Relaxed surfaces of ScZn2Ge2 (P-3m1)

Miller indices refer to the conventional cell with roughly a = 4.0 Å, c = 6.5 Å. A slab's termination, or an adsorbate's site, needn't be the most stable one. Unless it was free, the lattice is the bulk crystal's, which may come from another functional.

A (0001) slab with CO added as an adsorbate (CGe12OSc6Zn12), relaxed in r2SCAN with the first 15 atoms held:
32
Lattice="0 7.066 0 -6.1193 3.533 0 0 0 25.9675" pbc="T T F"
Zn -4.08 2.355 6.623
Zn 0 2.355 6.623
Zn -2.04 5.888 6.623
Ge -2.04 1.178 6.936
Ge -4.08 4.711 6.936
Ge 0 4.711 6.936
Sc 0 0 8.503
Sc -2.04 3.533 8.503
Sc -4.08 7.066 8.503
Ge -4.08 2.355 10.054
Ge 0 2.355 10.054
Ge -2.04 5.888 10.054
Zn -2.04 1.178 10.794
Zn -4.08 4.711 10.794
Zn 0 4.711 10.794
Zn -6.108 5.883 12.681
Zn -2.034 5.874 12.681
Zn -4.08 9.416 12.681
Ge -4.074 4.702 13.418
Ge -6.114 8.235 13.418
Ge -2.034 8.236 13.388
Sc -2.035 3.481 14.972
Sc -4.038 7.079 14.971
Sc -0.032 7.08 14.972
Ge -6.118 5.877 16.513
Ge -2.035 5.885 16.511
Ge -4.071 9.41 16.512
Zn -4.074 4.702 16.815
Zn -6.115 8.235 16.815
Zn -2.033 8.237 17.143
C -2.053 8.207 19.134
O -2.073 8.178 20.266

A (0001) slab with CO added as an adsorbate (CGe12OSc6Zn12), relaxed in r2SCAN with the first 15 atoms held:
32
Lattice="0 7.066 0 -6.1193 3.533 0 0 0 25.9675" pbc="T T F"
Zn -4.08 2.355 6.623
Zn 0 2.355 6.623
Zn -2.04 5.888 6.623
Ge -2.04 1.178 6.936
Ge -4.08 4.711 6.936
Ge 0 4.711 6.936
Sc 0 0 8.503
Sc -2.04 3.533 8.503
Sc -4.08 7.066 8.503
Ge -4.08 2.355 10.054
Ge 0 2.355 10.054
Ge -2.04 5.888 10.054
Zn -2.04 1.178 10.794
Zn -4.08 4.711 10.794
Zn 0 4.711 10.794
Zn -4.08 2.355 12.658
Zn 0 2.355 12.693
Zn -2.04 5.888 12.658
Ge -2.025 1.186 13.429
Ge -4.095 4.719 13.429
Ge 0 4.693 13.429
Sc -2.107 3.572 14.88
Sc 0 6.988 14.88
Sc -4.012 7.105 14.88
Ge 0 2.355 16.612
Zn -4.037 4.686 16.59
Zn 0 4.76 16.59
Zn -2.083 8.219 16.59
Ge -4.08 2.355 16.686
Ge -2.04 5.888 16.686
C 0 2.355 18.521
O 0 2.355 19.663
